Relaxed structures from a DFT study of Tl on Si's site at the antiphase boundary on (110) in SiC (F-43m)

They can include metastable forms and reference structures, such as a clean host or a free molecule. Learned potentials proposed many of the starting structures, and made any amorphous part.

A guest at one site (C176Si175Tl, charge -1), relaxed in r2SCAN:
352
Lattice="6.1609 -8.7129 0 6.1609 8.7129 0 0 0 34.0665" pbc="T T T"
Si 7.701 -6.331 0.64
Si 4.623 -6.33 0.669
C 6.163 -5.241 0.664
Si 1.54 -1.975 0.663
Si 4.621 -1.977 0.664
Si 7.701 -1.974 0.673
Si 10.78 -1.977 0.664
C 3.081 -0.887 0.658
C 6.16 -0.883 0.671
C 9.241 -0.883 0.671
Si 4.618 2.383 0.669
Si 7.701 2.383 0.669
C 3.078 3.472 0.664
C 6.16 3.47 0.667
C 9.242 3.47 0.667
C 6.159 7.825 0.658
C 1.54 1.302 2.143
Si 6.165 -8.503 2.205
Si 3.083 -4.151 2.217
Si 6.164 -4.157 2.225
Si 9.237 -4.157 2.225
C 4.628 -3.072 2.185
C 7.701 -3.061 2.202
Si 3.076 0.21 2.205
Si 6.159 0.211 2.222
Si 9.243 0.211 2.222
C 4.619 1.299 2.199
C 7.701 1.298 2.199
C 10.783 1.299 2.199
Si 6.158 4.562 2.217
C 4.612 5.641 2.185
C 7.701 5.646 2.189
Si 4.626 -6.324 3.743
Si 7.701 -6.346 3.705
Si 1.54 -1.97 3.721
Si 4.621 -1.974 3.712
Si 7.701 -1.97 3.744
Si 10.781 -1.974 3.712
C 3.099 -0.908 3.729
Si 4.614 2.389 3.743
Si 7.701 2.388 3.739
C 6.141 7.804 3.728
C 6.162 -5.238 3.781
C 6.16 -0.881 3.767
C 9.241 -0.881 3.767
C 3.079 3.475 3.781
C 6.161 3.474 3.769
C 9.241 3.474 3.769
C 1.54 1.119 5.009
C 4.605 -3.035 5.225
C 7.701 1.294 5.249
C 4.636 5.678 5.225
C 7.701 5.66 5.242
Si 6.161 -8.525 5.284
Si 3.078 -4.135 5.323
Si 6.14 -4.118 5.347
Si 9.262 -4.118 5.347
C 7.701 -3.055 5.256
Si 3.08 0.188 5.284
Si 6.154 0.218 5.327
Si 9.248 0.218 5.327
C 4.614 1.303 5.258
C 10.788 1.303 5.258
Si 6.163 4.578 5.323
Tl 7.701 -6.395 6.813
Si 4.599 -6.303 6.785
Si 1.54 -1.979 6.774
Si 4.615 -1.979 6.768
Si 7.701 -1.978 6.779
Si 10.787 -1.979 6.768
Si 4.642 2.41 6.785
Si 7.701 2.376 6.776
C 5.964 -5.068 6.942
C 3.079 -0.891 6.909
C 6.159 -0.886 6.909
C 9.244 -0.886 6.909
C 6.193 3.469 6.904
C 9.209 3.469 6.904
C 3.277 3.645 6.942
C 6.162 7.822 6.909
C 6.137 -4.507 8.437
C 3.099 -0.243 8.422
C 6.157 -0.201 8.399
C 9.245 -0.201 8.399
C 3.105 4.206 8.437
C 6.163 4.156 8.395
C 9.24 4.156 8.395
C 6.142 8.47 8.422
Si 7.701 -3.451 8.54
Si 4.611 -3.441 8.541
Si 4.612 0.894 8.521
Si 7.701 0.89 8.522
Si 10.79 0.894 8.521
Si 7.701 5.249 8.524
Si 4.631 5.272 8.541
Si 1.54 0.798 8.637
Si 6.162 -5.651 9.98
Si 3.087 -1.315 9.994
Si 6.157 -1.3 9.981
Si 9.246 -1.299 9.981
Si 3.08 3.062 9.98
Si 6.159 3.054 9.972
Si 9.244 3.054 9.972
Si 6.155 7.398 9.994
C 4.616 -2.379 10.081
C 7.701 -2.372 10.068
C 1.54 1.97 10.099
C 4.618 1.973 10.056
C 7.701 1.973 10.053
C 10.785 1.973 10.056
C 4.626 6.334 10.081
C 7.701 6.324 10.062
C 6.164 -4.562 11.546
C 3.078 -0.203 11.545
C 6.16 -0.201 11.538
C 9.243 -0.201 11.538
C 6.16 4.148 11.536
C 9.243 4.148 11.536
C 3.078 4.15 11.546
C 6.164 8.509 11.545
Si 4.624 -3.478 11.573
Si 7.701 -3.473 11.57
Si 1.54 0.886 11.595
Si 4.618 0.884 11.566
Si 7.701 0.884 11.564
Si 10.785 0.884 11.566
Si 4.618 5.235 11.573
Si 7.701 5.233 11.567
Si 6.163 -5.653 13.09
C 4.621 -2.386 13.11
C 7.701 -2.383 13.108
Si 3.081 -1.298 13.087
Si 6.161 -1.296 13.083
Si 9.242 -1.296 13.083
C 1.54 1.972 13.128
C 4.619 1.972 13.107
C 7.701 1.971 13.105
C 10.783 1.972 13.107
Si 3.079 3.059 13.09
Si 6.16 3.058 13.082
Si 9.243 3.058 13.082
C 4.621 6.327 13.11
C 7.701 6.325 13.106
Si 6.161 7.414 13.086
C 6.161 -4.561 14.637
Si 4.621 -3.473 14.637
Si 7.701 -3.471 14.636
C 3.081 -0.207 14.636
C 6.161 -0.205 14.633
C 9.242 -0.205 14.633
Si 1.541 0.883 14.646
Si 4.62 0.883 14.635
Si 7.701 0.884 14.633
Si 10.783 0.883 14.635
C 6.161 4.15 14.632
C 9.242 4.15 14.632
C 3.081 4.152 14.637
Si 4.621 5.24 14.637
Si 7.701 5.239 14.634
C 6.161 8.505 14.636
Si 6.162 -5.652 16.174
C 4.621 -2.385 16.178
C 7.702 -2.384 16.177
Si 3.081 -1.297 16.173
Si 6.161 -1.296 16.171
Si 9.242 -1.295 16.171
C 1.541 1.972 16.184
C 4.621 1.972 16.176
C 7.701 1.972 16.175
C 10.782 1.972 16.176
Si 3.08 3.061 16.174
Si 6.161 3.06 16.171
Si 9.242 3.06 16.171
C 4.621 6.328 16.178
C 7.702 6.327 16.176
Si 6.161 7.416 16.173
C 6.161 -4.562 17.721
Si 4.621 -3.473 17.709
Si 7.702 -3.472 17.709
C 3.081 -0.206 17.72
C 6.161 -0.205 17.719
C 9.242 -0.205 17.719
Si 1.541 0.883 17.712
Si 4.621 0.884 17.708
Si 7.701 0.884 17.708
Si 10.782 0.884 17.708
C 3.081 4.151 17.72
C 6.161 4.15 17.718
C 9.242 4.15 17.718
Si 4.621 5.24 17.709
Si 7.702 5.24 17.708
C 6.161 8.507 17.72
C 4.621 -2.385 19.245
C 7.701 -2.384 19.245
C 1.541 1.972 19.247
C 4.621 1.972 19.245
C 7.701 1.972 19.244
C 10.782 1.972 19.245
C 4.621 6.328 19.245
C 7.701 6.328 19.244
Si 6.161 -5.653 19.26
Si 3.081 -1.297 19.259
Si 6.161 -1.297 19.258
Si 9.242 -1.297 19.258
Si 3.081 3.059 19.259
Si 6.161 3.059 19.258
Si 9.242 3.059 19.258
Si 6.161 7.416 19.259
C 6.161 -4.56 20.813
Si 4.621 -3.474 20.775
Si 7.701 -3.473 20.775
C 3.081 -0.204 20.812
C 6.161 -0.204 20.812
C 9.242 -0.204 20.812
Si 1.54 0.883 20.776
Si 4.621 0.883 20.775
Si 7.701 0.883 20.774
Si 10.782 0.883 20.775
C 3.081 4.152 20.812
C 6.161 4.152 20.812
C 9.242 4.152 20.812
Si 4.621 5.239 20.775
Si 7.701 5.239 20.774
C 6.161 8.509 20.812
C 4.621 -2.382 22.288
C 7.701 -2.382 22.288
C 1.54 1.974 22.288
C 4.621 1.974 22.288
C 7.701 1.974 22.288
C 10.782 1.974 22.288
C 4.621 6.33 22.288
C 7.701 6.33 22.288
Si 6.161 -5.657 22.362
Si 3.081 -1.301 22.362
Si 6.161 -1.301 22.362
Si 9.242 -1.301 22.362
Si 3.081 3.056 22.362
Si 6.161 3.056 22.361
Si 9.242 3.056 22.361
Si 6.161 7.412 22.361
Si 4.621 -3.464 23.811
Si 7.701 -3.464 23.811
Si 1.54 0.892 23.811
Si 4.621 0.892 23.811
Si 7.701 0.892 23.811
Si 10.782 0.892 23.811
Si 4.621 5.249 23.811
Si 7.701 5.248 23.811
C 6.161 -4.558 23.94
C 3.08 -0.202 23.94
C 6.161 -0.201 23.941
C 9.242 -0.201 23.941
C 3.081 4.155 23.94
C 6.161 4.155 23.94
C 9.241 4.155 23.94
C 6.161 8.511 23.94
C 6.161 -5.246 25.425
C 3.08 -0.89 25.425
C 6.161 -0.89 25.426
C 9.241 -0.89 25.426
C 3.08 3.467 25.425
C 6.161 3.466 25.425
C 9.241 3.466 25.425
C 6.161 7.823 25.425
Si 4.621 -6.34 25.557
Si 7.701 -6.34 25.555
Si 1.54 -1.984 25.556
Si 4.621 -1.984 25.557
Si 7.701 -1.983 25.557
Si 10.781 -1.984 25.557
Si 4.62 2.373 25.557
Si 7.701 2.373 25.557
Si 6.161 -8.504 27.005
Si 3.08 -4.147 27.006
Si 6.161 -4.147 27.006
Si 9.241 -4.147 27.006
Si 3.08 0.209 27.005
Si 6.161 0.209 27.007
Si 9.241 0.209 27.007
Si 6.161 4.565 27.006
C 4.62 -3.065 27.078
C 7.701 -3.065 27.079
C 1.54 1.291 27.075
C 4.62 1.291 27.078
C 7.701 1.291 27.079
C 10.782 1.291 27.078
C 4.62 5.647 27.078
C 7.701 5.647 27.077
Si 4.621 -6.331 28.593
Si 7.701 -6.33 28.589
C 6.161 -5.243 28.553
Si 1.54 -1.975 28.592
Si 4.62 -1.974 28.593
Si 7.701 -1.974 28.594
Si 10.781 -1.974 28.593
C 3.08 -0.888 28.552
C 6.16 -0.887 28.555
C 9.241 -0.887 28.555
Si 4.62 2.382 28.593
Si 7.701 2.382 28.594
C 3.08 3.469 28.553
C 6.161 3.469 28.554
C 9.241 3.469 28.554
C 6.161 7.825 28.552
Si 6.161 -8.507 30.107
Si 3.08 -4.151 30.11
Si 6.161 -4.15 30.109
Si 9.241 -4.15 30.109
C 4.62 -3.063 30.12
C 7.701 -3.062 30.123
Si 3.08 0.206 30.107
Si 6.16 0.206 30.111
Si 9.241 0.206 30.111
C 1.54 1.294 30.114
C 4.62 1.294 30.122
C 7.701 1.294 30.123
C 10.782 1.294 30.122
Si 6.16 4.562 30.11
C 4.62 5.65 30.12
C 7.701 5.649 30.12
Si 7.701 -6.331 31.65
C 6.161 -5.241 31.646
C 3.08 -0.887 31.643
C 6.16 -0.885 31.649
C 9.241 -0.885 31.649
C 3.08 3.472 31.646
C 6.16 3.47 31.648
C 9.241 3.47 31.648
C 6.16 7.826 31.643
Si 4.621 -6.331 31.66
Si 1.54 -1.976 31.658
Si 4.62 -1.975 31.658
Si 7.701 -1.974 31.662
Si 10.781 -1.975 31.658
Si 4.62 2.382 31.66
Si 7.701 2.381 31.661
Si 6.161 -8.509 33.19
Si 3.081 -4.152 33.197
Si 6.161 -4.151 33.197
Si 9.241 -4.15 33.197
C 4.621 -3.063 33.187
C 7.701 -3.061 33.194
Si 3.079 0.204 33.19
Si 6.16 0.205 33.199
Si 9.242 0.205 33.199
C 1.54 1.292 33.17
C 4.62 1.294 33.191
C 7.701 1.293 33.193
C 10.782 1.293 33.191
Si 6.16 4.561 33.197
C 7.701 5.649 33.188
C 4.62 5.65 33.187

A guest at one site (C176Si175Tl, charge -1), relaxed in r2SCAN:
352
Lattice="6.1609 -8.7129 0 6.1609 8.7129 0 0 0 34.0665" pbc="T T T"
Si 1.537 -1.967 0.649
Si 10.784 -1.967 0.649
C 6.16 7.838 0.607
Si 4.623 -6.331 0.661
Si 7.698 -6.331 0.661
C 6.16 -5.237 0.665
Si 4.62 -1.967 0.667
Si 7.701 -1.967 0.667
C 3.079 -0.877 0.665
C 6.16 -0.877 0.669
C 9.241 -0.877 0.665
Si 4.618 2.386 0.664
Si 7.702 2.386 0.664
C 3.074 3.468 0.655
C 6.16 3.472 0.66
C 9.247 3.469 0.655
Si 6.16 -8.514 2.165
Si 3.077 -4.142 2.195
Si 6.16 -4.144 2.218
Si 9.244 -4.142 2.195
C 4.621 -3.056 2.193
C 7.7 -3.056 2.193
Si 3.077 0.215 2.22
Si 6.16 0.215 2.222
Si 9.244 0.215 2.22
C 1.539 1.303 2.193
C 4.62 1.303 2.199
C 7.7 1.303 2.199
C 10.782 1.303 2.193
Si 6.16 4.571 2.204
C 4.605 5.637 2.159
C 7.715 5.637 2.159
C 6.16 7.695 3.527
Si 4.59 -6.293 3.726
Si 7.731 -6.293 3.726
Si 1.54 -1.986 3.693
Si 4.616 -1.967 3.735
Si 7.705 -1.967 3.735
Si 10.781 -1.986 3.693
Si 4.626 2.402 3.736
Si 7.695 2.402 3.736
C 3.103 3.514 3.747
C 9.218 3.514 3.747
C 6.16 -5.234 3.767
C 3.079 -0.879 3.766
C 6.16 -0.882 3.77
C 9.242 -0.879 3.766
C 6.16 3.492 3.764
C 4.654 1.306 5.249
C 7.667 1.306 5.249
C 1.748 1.447 5.244
C 10.573 1.448 5.244
Si 3.068 -4.128 5.331
Si 6.16 -4.144 5.326
Si 9.252 -4.128 5.331
C 4.619 -3.057 5.252
C 7.702 -3.057 5.252
Si 3.113 0.242 5.32
Si 6.16 0.22 5.326
Si 9.208 0.242 5.32
Si 6.16 4.586 5.327
C 4.63 5.674 5.252
C 7.691 5.674 5.252
Tl 6.16 -8.561 5.381
Si 4.59 -6.314 6.784
Si 7.731 -6.314 6.784
Si 1.575 -2.018 6.825
Si 4.615 -1.98 6.779
Si 7.706 -1.98 6.779
Si 10.746 -2.018 6.825
Si 4.624 2.384 6.779
Si 7.697 2.384 6.779
C 6.161 -5.246 6.908
C 3.082 -0.874 6.905
C 6.161 -0.892 6.912
C 9.239 -0.874 6.905
C 3.091 3.493 6.945
C 6.161 3.477 6.914
C 9.23 3.493 6.945
C 6.161 7.603 7.208
C 6.161 -4.56 8.402
C 3.08 -0.202 8.403
C 6.161 -0.202 8.401
C 9.241 -0.202 8.403
C 3.07 4.137 8.442
C 9.251 4.137 8.442
C 6.161 4.169 8.399
Si 4.618 -3.469 8.533
Si 7.704 -3.469 8.533
Si 1.53 0.886 8.536
Si 4.619 0.893 8.525
Si 7.703 0.893 8.525
Si 10.791 0.886 8.536
Si 4.59 5.231 8.55
Si 7.732 5.231 8.55
C 6.161 8.487 8.512
Si 6.161 -5.665 9.981
Si 3.078 -1.304 9.98
Si 6.161 -1.302 9.978
Si 9.243 -1.304 9.98
Si 3.072 3.04 9.992
Si 9.249 3.04 9.992
Si 6.161 3.058 9.975
Si 6.161 7.408 10.048
C 4.622 -2.384 10.061
C 7.7 -2.384 10.061
C 1.535 1.963 10.073
C 4.622 1.971 10.059
C 7.699 1.971 10.059
C 10.786 1.963 10.073
C 4.621 6.328 10.075
C 7.7 6.328 10.075
C 6.161 -4.564 11.539
C 3.081 -0.207 11.54
C 6.161 -0.208 11.538
C 9.241 -0.207 11.54
C 3.079 4.146 11.545
C 6.161 4.147 11.54
C 9.243 4.146 11.545
Si 4.621 -3.478 11.568
Si 7.701 -3.478 11.568
Si 1.537 0.875 11.581
Si 4.621 0.879 11.567
Si 7.7 0.879 11.567
Si 10.785 0.875 11.581
Si 4.619 5.233 11.575
Si 7.703 5.233 11.575
C 6.161 8.502 11.587
Si 6.161 -5.656 13.087
C 4.621 -2.388 13.107
C 7.701 -2.388 13.107
Si 3.08 -1.301 13.086
Si 6.161 -1.301 13.084
Si 9.242 -1.301 13.086
C 1.541 1.969 13.114
C 4.62 1.968 13.107
C 7.702 1.968 13.107
C 10.781 1.969 13.114
Si 3.08 3.056 13.09
Si 6.161 3.055 13.085
Si 9.242 3.056 13.09
C 4.619 6.322 13.115
C 7.702 6.322 13.115
Si 6.161 7.409 13.111
C 6.161 -4.564 14.635
Si 4.621 -3.476 14.636
Si 7.701 -3.476 14.636
C 3.08 -0.209 14.635
C 6.161 -0.209 14.633
C 9.242 -0.209 14.635
Si 1.54 0.881 14.641
Si 4.621 0.881 14.635
Si 7.702 0.881 14.635
Si 10.782 0.881 14.641
C 3.08 4.147 14.638
C 6.161 4.147 14.635
C 9.242 4.147 14.638
Si 4.62 5.235 14.64
Si 7.702 5.235 14.64
C 6.161 8.504 14.65
Si 6.161 -5.654 16.173
C 4.621 -2.387 16.176
C 7.701 -2.387 16.176
Si 3.08 -1.299 16.173
Si 6.161 -1.298 16.172
Si 9.242 -1.299 16.173
C 1.54 1.97 16.18
C 4.621 1.969 16.176
C 7.701 1.969 16.176
C 10.782 1.97 16.18
Si 3.08 3.058 16.174
Si 6.161 3.057 16.173
Si 9.242 3.058 16.174
C 4.621 6.325 16.18
C 7.701 6.325 16.18
Si 6.161 7.414 16.182
C 6.161 -4.564 17.719
Si 4.621 -3.474 17.709
Si 7.701 -3.474 17.709
C 3.08 -0.208 17.719
C 6.161 -0.208 17.718
C 9.242 -0.208 17.719
Si 1.54 0.882 17.711
Si 4.621 0.882 17.709
Si 7.701 0.882 17.709
Si 10.782 0.882 17.711
C 3.081 4.149 17.72
C 6.161 4.148 17.719
C 9.242 4.149 17.72
Si 4.621 5.238 17.711
Si 7.701 5.238 17.711
C 6.161 8.505 17.725
C 4.621 -2.386 19.244
C 7.701 -2.386 19.244
C 1.54 1.971 19.245
C 4.621 1.97 19.244
C 7.701 1.97 19.244
C 10.782 1.971 19.245
C 4.621 6.326 19.245
C 7.701 6.326 19.245
Si 6.161 -5.654 19.259
Si 3.08 -1.298 19.259
Si 6.161 -1.298 19.258
Si 9.242 -1.298 19.259
Si 3.081 3.058 19.259
Si 6.161 3.058 19.259
Si 9.242 3.058 19.259
Si 6.161 7.414 19.262
C 6.161 -4.561 20.811
Si 4.621 -3.474 20.774
Si 7.701 -3.474 20.774
C 3.08 -0.205 20.811
C 6.161 -0.205 20.811
C 9.242 -0.205 20.811
Si 1.54 0.882 20.775
Si 4.621 0.882 20.774
Si 7.701 0.882 20.774
Si 10.782 0.882 20.775
C 3.081 4.152 20.811
C 6.161 4.151 20.811
C 9.242 4.152 20.811
Si 4.621 5.238 20.775
Si 7.701 5.238 20.775
C 6.161 8.508 20.813
C 4.621 -2.382 22.286
C 7.701 -2.382 22.286
C 1.54 1.974 22.286
C 4.621 1.974 22.286
C 7.701 1.974 22.286
C 10.782 1.974 22.286
C 4.621 6.33 22.286
C 7.701 6.33 22.286
Si 6.161 -5.657 22.361
Si 3.08 -1.301 22.361
Si 6.161 -1.301 22.36
Si 9.242 -1.301 22.361
Si 3.08 3.055 22.361
Si 6.161 3.055 22.36
Si 9.241 3.055 22.361
Si 6.161 7.412 22.361
Si 4.621 -3.464 23.81
Si 7.701 -3.464 23.81
Si 1.54 0.893 23.809
Si 4.621 0.892 23.81
Si 7.701 0.892 23.81
Si 10.782 0.893 23.809
Si 4.621 5.249 23.809
Si 7.701 5.249 23.809
C 6.161 -4.557 23.938
C 3.08 -0.201 23.938
C 6.161 -0.201 23.939
C 9.241 -0.201 23.938
C 3.08 4.155 23.938
C 6.161 4.155 23.938
C 9.241 4.155 23.938
C 6.161 8.511 23.937
C 6.161 -5.245 25.423
C 3.08 -0.889 25.423
C 6.161 -0.889 25.423
C 9.241 -0.889 25.423
C 3.08 3.467 25.422
C 6.161 3.467 25.423
C 9.241 3.467 25.422
C 6.161 7.824 25.42
Si 4.621 -6.339 25.554
Si 7.701 -6.339 25.554
Si 1.54 -1.983 25.553
Si 4.62 -1.983 25.555
Si 7.701 -1.983 25.555
Si 10.782 -1.983 25.553
Si 4.62 2.374 25.555
Si 7.701 2.374 25.555
Si 6.161 -8.502 27
Si 3.08 -4.146 27.003
Si 6.161 -4.145 27.004
Si 9.241 -4.146 27.003
Si 3.08 0.211 27.004
Si 6.161 0.21 27.005
Si 9.241 0.211 27.004
Si 6.161 4.566 27.003
C 4.62 -3.064 27.076
C 7.701 -3.064 27.076
C 1.54 1.293 27.074
C 4.62 1.292 27.075
C 7.701 1.292 27.075
C 10.781 1.293 27.074
C 4.62 5.648 27.073
C 7.701 5.648 27.073
C 3.08 3.471 28.549
C 6.161 3.47 28.55
C 9.241 3.471 28.549
C 6.161 7.827 28.542
Si 4.62 -6.328 28.589
Si 7.701 -6.328 28.589
C 6.161 -5.241 28.551
Si 1.54 -1.973 28.587
Si 4.62 -1.972 28.591
Si 7.701 -1.972 28.591
Si 10.782 -1.973 28.587
C 3.08 -0.885 28.55
C 6.161 -0.885 28.552
C 9.241 -0.885 28.55
Si 4.62 2.384 28.59
Si 7.701 2.384 28.59
Si 6.16 -8.505 30.095
Si 3.08 -4.148 30.104
Si 6.16 -4.147 30.107
Si 9.241 -4.148 30.104
C 4.62 -3.06 30.119
C 7.701 -3.06 30.119
Si 3.079 0.208 30.106
Si 6.16 0.208 30.108
Si 9.242 0.208 30.106
C 1.539 1.297 30.115
C 4.62 1.296 30.118
C 7.701 1.296 30.118
C 10.781 1.297 30.115
Si 6.16 4.564 30.104
C 4.62 5.651 30.113
C 7.701 5.651 30.113
C 6.16 -5.237 31.644
Si 1.539 -1.973 31.649
Si 10.782 -1.973 31.649
C 3.079 -0.883 31.643
C 6.16 -0.882 31.646
C 9.241 -0.883 31.643
C 3.08 3.474 31.64
C 6.16 3.473 31.642
C 9.241 3.474 31.64
C 6.16 7.829 31.621
Si 4.62 -6.327 31.653
Si 7.701 -6.327 31.653
Si 4.62 -1.971 31.658
Si 7.701 -1.971 31.658
Si 4.62 2.384 31.657
Si 7.701 2.384 31.657
Si 6.16 -8.505 33.163
Si 3.081 -4.15 33.19
Si 6.16 -4.147 33.196
Si 9.24 -4.15 33.19
C 4.62 -3.058 33.189
C 7.701 -3.058 33.189
Si 3.078 0.21 33.193
Si 6.16 0.21 33.196
Si 9.243 0.21 33.193
C 1.538 1.298 33.18
C 4.62 1.297 33.188
C 7.701 1.297 33.188
C 10.782 1.298 33.18
Si 6.16 4.564 33.19
C 4.619 5.651 33.177
C 7.702 5.651 33.177
